Relaxed surfaces of NiS (R3m)

Miller indices refer to the conventional cell with roughly a = 9.6 Å, c = 3.1 Å. A slab's termination, or an adsorbate's site, needn't be the most stable one. Unless it was free, the lattice is the bulk crystal's, which may come from another functional.

A (02-21) slab (12 Ni and 12 S atoms, net moment 2.1 μB), relaxed in r2SCAN with the first 10 atoms held:
24
Lattice="5.9077 0 0 -1.8318 5.6165 0 0 0 23.2057" pbc="T T F"
Ni 2.651 1.519 10.005
Ni 0.622 2.991 10.005
S 4.883 1.324 10.321
S -0.255 5.053 10.321
Ni 3.576 4.928 11.198
S 1.577 2.173 12.007
Ni 5.408 1.445 12.514
Ni -0.303 5.589 12.514
S 4.531 3.507 12.83
S 1.929 5.395 12.83
S 3.712 5.132 7.206
S 2.765 1.009 7.771
S 0.09 2.952 7.773
Ni 3.79 3.109 7.821
Ni 1.766 4.577 7.828
Ni 0.642 0.896 8.605
S 2.665 3.674 9.62
Ni 2.561 3.457 13.718
S 0.246 0.77 14.611
Ni -1.144 4.212 14.892
Ni 4.027 0.226 14.974
S 3.212 2.282 15.442
Ni 1.044 2.6 15.4
S 0.705 4.559 15.998

A (02-21) slab (12 Ni and 12 S atoms, net moment 2.1 μB), relaxed in r2SCAN with the first 12 atoms held:
24
Lattice="5.9077 0 0 -1.8318 5.6165 0 0 0 23.2057" pbc="T T F"
S 3.712 5.132 5.956
S 2.765 1.009 6.521
S 0.09 2.952 6.523
Ni 3.79 3.109 6.571
Ni 1.766 4.577 6.578
Ni 0.642 0.896 7.355
S 2.665 3.674 8.37
Ni 2.651 1.519 8.755
Ni 0.622 2.991 8.755
S 4.883 1.324 9.071
S -0.255 5.053 9.071
Ni 3.576 4.928 9.948
S 1.62 2.15 10.763
Ni -0.301 5.566 11.246
Ni 5.412 1.437 11.259
S 4.618 3.564 11.565
S 1.918 5.381 11.582
Ni 2.616 3.455 12.43
S 0.25 0.789 13.36
Ni -1.123 4.234 13.64
Ni 4.036 0.236 13.72
Ni 1.068 2.628 14.12
S 3.236 2.3 14.171
S 0.716 4.577 14.75

A (02-21) slab (12 Ni and 12 S atoms, net moment 2.1 μB), relaxed in r2SCAN with the first 12 atoms held:
24
Lattice="5.9077 0 0 -1.8318 5.6165 0 0 0 23.2057" pbc="T T F"
S 0.705 4.559 5.958
S 3.212 2.282 6.513
Ni 1.044 2.6 6.556
Ni 4.027 0.226 6.982
Ni -1.144 4.212 7.064
S 0.246 0.77 7.344
Ni 2.561 3.457 8.238
S 4.531 3.507 9.126
S 1.929 5.395 9.126
Ni 5.408 1.445 9.442
Ni -0.303 5.589 9.442
S 1.577 2.173 9.948
Ni 3.574 4.933 10.727
S 4.893 1.299 11.643
S -0.286 5.061 11.634
Ni 2.637 1.481 11.956
Ni 0.576 2.976 11.954
S 2.641 3.655 12.318
Ni 0.621 0.881 13.347
Ni 3.766 3.09 14.12
Ni 1.742 4.555 14.117
S 2.74 0.986 14.184
S 0.064 2.933 14.182
S 3.688 5.11 14.738

A (02-21) slab with H added as an adsorbate (1 H, 24 Ni and 24 S atoms, net moment 4.4 μB), relaxed in r2SCAN with the first 24 atoms held:
49
Lattice="4.0759 5.6165 0 -7.7395 5.6165 0 0 0 23.2057" pbc="T T F"
S -2.195 5.132 5.956
S 3.712 5.132 5.956
S 0.09 2.952 6.523
S -4.975 6.625 6.521
S 0.933 6.625 6.521
S -1.742 8.569 6.523
Ni -2.118 3.109 6.571
Ni -4.142 4.577 6.578
Ni 1.766 4.577 6.578
Ni -3.949 8.726 6.571
Ni 0.642 0.896 7.355
Ni -1.19 6.513 7.355
S -3.243 3.674 8.37
S 2.665 3.674 8.37
Ni 0.622 2.991 8.755
Ni -5.088 7.135 8.755
Ni 0.819 7.135 8.755
Ni -1.21 8.608 8.755
S -1.025 1.324 9.071
S -6.163 5.053 9.071
S -0.255 5.053 9.071
S -2.856 6.941 9.071
Ni -2.332 4.928 9.948
Ni 3.576 4.928 9.948
S -6.128 7.778 10.748
S -0.219 7.775 10.752
Ni -0.278 5.555 11.215
Ni -0.508 1.447 11.251
Ni -6.214 5.582 11.256
Ni -2.317 7.025 11.259
S -1.317 3.57 11.612
S -3.989 5.384 11.588
S 1.926 5.372 11.551
S -3.103 9.173 11.574
Ni -5.126 9.065 12.395
Ni -3.329 3.473 12.471
S 0.331 0.793 13.303
S -1.609 6.37 13.367
Ni -0.716 4.376 13.566
Ni -3.75 5.847 13.731
Ni 2.268 5.881 13.677
Ni -3.01 9.809 13.683
H -0.505 2.895 14.042
S -2.843 2.174 14.141
Ni 1.052 2.698 14.145
Ni -0.86 8.222 14.111
S -4.488 7.95 14.181
S -5.209 4.564 14.757
S 0.933 4.674 14.906

A (02-21) slab with H added as an adsorbate (1 H, 24 Ni and 24 S atoms, net moment 4.5 μB), relaxed in r2SCAN with the first 24 atoms held:
49
Lattice="4.0759 5.6165 0 -7.7395 5.6165 0 0 0 23.2057" pbc="T T F"
S -2.195 5.132 5.956
S 3.712 5.132 5.956
S 0.09 2.952 6.523
S -4.975 6.625 6.521
S 0.933 6.625 6.521
S -1.742 8.569 6.523
Ni -2.118 3.109 6.571
Ni -4.142 4.577 6.578
Ni 1.766 4.577 6.578
Ni -3.949 8.726 6.571
Ni 0.642 0.896 7.355
Ni -1.19 6.513 7.355
S -3.243 3.674 8.37
S 2.665 3.674 8.37
Ni 0.622 2.991 8.755
Ni -5.088 7.135 8.755
Ni 0.819 7.135 8.755
Ni -1.21 8.608 8.755
S -1.025 1.324 9.071
S -6.163 5.053 9.071
S -0.255 5.053 9.071
S -2.856 6.941 9.071
Ni -2.332 4.928 9.948
Ni 3.576 4.928 9.948
S -6.133 7.774 10.748
S -0.221 7.774 10.756
Ni -0.496 1.411 11.249
Ni -6.163 5.561 11.192
Ni -0.298 5.575 11.241
Ni -2.331 7.07 11.267
S -1.283 3.57 11.568
S -3.971 5.395 11.575
S 1.915 5.384 11.582
S -3.124 9.19 11.67
Ni -3.297 3.451 12.411
Ni -5.212 9.085 12.424
S 0.155 0.804 13.371
S -1.602 6.465 13.38
Ni -2.401 10.154 13.488
Ni -1.188 4.256 13.662
Ni 2.127 5.849 13.721
Ni -3.674 5.742 13.766
Ni 0.847 2.697 14.112
S -4.805 7.707 14.136
S -2.654 2.32 14.169
Ni -0.735 8.281 14.18
S 0.639 4.652 14.788
H -4.029 8.533 14.883
S -5.06 4.543 15.057

A (02-21) slab with H added as an adsorbate (1 H, 24 Ni and 24 S atoms, net moment 4.4 μB), relaxed in r2SCAN with the first 24 atoms held:
49
Lattice="4.0759 5.6165 0 -7.7395 5.6165 0 0 0 23.2057" pbc="T T F"
S -2.195 5.132 5.956
S 3.712 5.132 5.956
S 0.09 2.952 6.523
S -4.975 6.625 6.521
S 0.933 6.625 6.521
S -1.742 8.569 6.523
Ni -2.118 3.109 6.571
Ni -4.142 4.577 6.578
Ni 1.766 4.577 6.578
Ni -3.949 8.726 6.571
Ni 0.642 0.896 7.355
Ni -1.19 6.513 7.355
S -3.243 3.674 8.37
S 2.665 3.674 8.37
Ni 0.622 2.991 8.755
Ni -5.088 7.135 8.755
Ni 0.819 7.135 8.755
Ni -1.21 8.608 8.755
S -1.025 1.324 9.071
S -6.163 5.053 9.071
S -0.255 5.053 9.071
S -2.856 6.941 9.071
Ni -2.332 4.928 9.948
Ni 3.576 4.928 9.948
S -0.202 7.763 10.74
S -6.123 7.776 10.758
Ni -6.208 5.578 11.237
Ni -2.327 7.072 11.225
Ni -0.496 1.452 11.27
Ni -0.31 5.581 11.273
S -3.103 9.195 11.543
S -1.299 3.574 11.599
S -3.997 5.389 11.563
S 1.899 5.38 11.648
Ni -3.343 3.446 12.393
Ni -5.085 9.035 12.392
S -1.536 6.446 13.264
S 0.313 0.761 13.373
Ni -1.441 4.259 13.735
Ni -3.622 5.822 13.697
Ni -2.938 9.793 13.658
Ni 2.255 5.905 13.771
S -4.348 7.919 14.144
Ni -0.787 8.268 14.13
S -2.672 2.343 14.201
Ni 1.23 2.492 14.238
S 0.623 4.502 14.724
S -5.162 4.601 14.783
H 0.464 4.676 16.055

A (02-21) slab with S added as an adsorbate (24 Ni and 25 S atoms, net moment 4.1 μB), relaxed in r2SCAN with the first 24 atoms held:
49
Lattice="4.0759 5.6165 0 -7.7395 5.6165 0 0 0 23.2057" pbc="T T F"
S -2.195 5.132 5.956
S 3.712 5.132 5.956
S 0.09 2.952 6.523
S -4.975 6.625 6.521
S 0.933 6.625 6.521
S -1.742 8.569 6.523
Ni -2.118 3.109 6.571
Ni -4.142 4.577 6.578
Ni 1.766 4.577 6.578
Ni -3.949 8.726 6.571
Ni 0.642 0.896 7.355
Ni -1.19 6.513 7.355
S -3.243 3.674 8.37
S 2.665 3.674 8.37
Ni 0.622 2.991 8.755
Ni -5.088 7.135 8.755
Ni 0.819 7.135 8.755
Ni -1.21 8.608 8.755
S -1.025 1.324 9.071
S -6.163 5.053 9.071
S -0.255 5.053 9.071
S -2.856 6.941 9.071
Ni -2.332 4.928 9.948
Ni 3.576 4.928 9.948
S -6.12 7.765 10.75
S -0.214 7.772 10.763
Ni -0.492 1.456 11.25
Ni -6.206 5.568 11.245
Ni -0.266 5.557 11.216
Ni -2.33 7.05 11.241
S 1.928 5.315 11.494
S -1.282 3.613 11.619
S -3.986 5.391 11.617
S -3.16 9.153 11.599
Ni -3.299 3.478 12.455
Ni -5.195 9.051 12.466
S 0.277 0.73 13.277
S -1.712 6.597 13.374
Ni 2.263 5.724 13.613
Ni -2.648 9.937 13.555
Ni -0.966 4.566 13.666
Ni -3.792 5.899 13.795
S 1.245 7.642 14.069
S -4.749 7.862 14.213
Ni -0.812 8.342 14.18
Ni 0.814 2.587 14.25
S 0.896 4.652 14.827
S -5.158 4.643 14.959
S -1.257 2.971 15.103

A (02-21) slab with S added as an adsorbate (24 Ni and 25 S atoms, net moment 3 μB), relaxed in r2SCAN with the first 24 atoms held:
49
Lattice="4.0759 5.6165 0 -7.7395 5.6165 0 0 0 23.2057" pbc="T T F"
S -2.195 5.132 5.956
S 3.712 5.132 5.956
S 0.09 2.952 6.523
S -4.975 6.625 6.521
S 0.933 6.625 6.521
S -1.742 8.569 6.523
Ni -2.118 3.109 6.571
Ni -4.142 4.577 6.578
Ni 1.766 4.577 6.578
Ni -3.949 8.726 6.571
Ni 0.642 0.896 7.355
Ni -1.19 6.513 7.355
S -3.243 3.674 8.37
S 2.665 3.674 8.37
Ni 0.622 2.991 8.755
Ni -5.088 7.135 8.755
Ni 0.819 7.135 8.755
Ni -1.21 8.608 8.755
S -1.025 1.324 9.071
S -6.163 5.053 9.071
S -0.255 5.053 9.071
S -2.856 6.941 9.071
Ni -2.332 4.928 9.948
Ni 3.576 4.928 9.948
S -6.109 7.808 10.731
S -0.23 7.775 10.766
Ni -0.477 1.48 11.189
Ni -6.196 5.595 11.218
Ni -0.305 5.578 11.274
Ni -2.335 7.061 11.294
S -1.316 3.549 11.516
S -3.985 5.364 11.576
S 1.927 5.4 11.653
S -3.173 9.152 11.713
Ni -3.292 3.421 12.432
Ni 2.528 3.5 12.7
S 0.517 0.769 13.042
S -1.386 6.287 13.348
Ni -1.209 4.101 13.642
Ni -3.523 5.753 13.693
Ni 2.546 5.804 13.771
Ni -3.109 9.946 13.902
S -2.44 2.233 14.14
Ni -0.507 8.027 14.205
S 0.929 3.986 14.296
S -4.312 7.796 14.328
S -5.032 4.384 14.647
Ni 1.258 1.83 14.796
S -0.142 0.134 15.549

A (02-21) slab (24 Ni and 24 S atoms, net moment 4.1 μB), relaxed in r2SCAN with the first 24 atoms held:
48
Lattice="4.0759 5.6165 0 -7.7395 5.6165 0 0 0 23.2057" pbc="T T F"
S -2.195 5.132 5.956
S 3.712 5.132 5.956
S 0.09 2.952 6.523
S -4.975 6.625 6.521
S 0.933 6.625 6.521
S -1.742 8.569 6.523
Ni -2.118 3.109 6.571
Ni -4.142 4.577 6.578
Ni 1.766 4.577 6.578
Ni -3.949 8.726 6.571
Ni 0.642 0.896 7.355
Ni -1.19 6.513 7.355
S -3.243 3.674 8.37
S 2.665 3.674 8.37
Ni 0.622 2.991 8.755
Ni -5.088 7.135 8.755
Ni 0.819 7.135 8.755
Ni -1.21 8.608 8.755
S -1.025 1.324 9.071
S -6.163 5.053 9.071
S -0.255 5.053 9.071
S -2.856 6.941 9.071
Ni -2.332 4.928 9.948
Ni 3.576 4.928 9.948
S -6.123 7.771 10.765
S -0.216 7.769 10.766
Ni -6.203 5.566 11.234
Ni -0.293 5.563 11.236
Ni -0.496 1.436 11.259
Ni -2.328 7.051 11.262
S -1.285 3.57 11.567
S -3.99 5.388 11.585
S 1.92 5.385 11.58
S -3.117 9.186 11.57
Ni -3.294 3.46 12.423
Ni -5.125 9.079 12.432
S 0.21 0.81 13.374
S -1.628 6.436 13.38
Ni -1.147 4.274 13.628
Ni -2.97 9.884 13.632
Ni -3.737 5.863 13.731
Ni 2.175 5.861 13.723
Ni 1.051 2.645 14.115
Ni -0.779 8.269 14.117
S -2.698 2.305 14.171
S -4.534 7.921 14.178
S 0.686 4.593 14.739
S -5.225 4.595 14.755
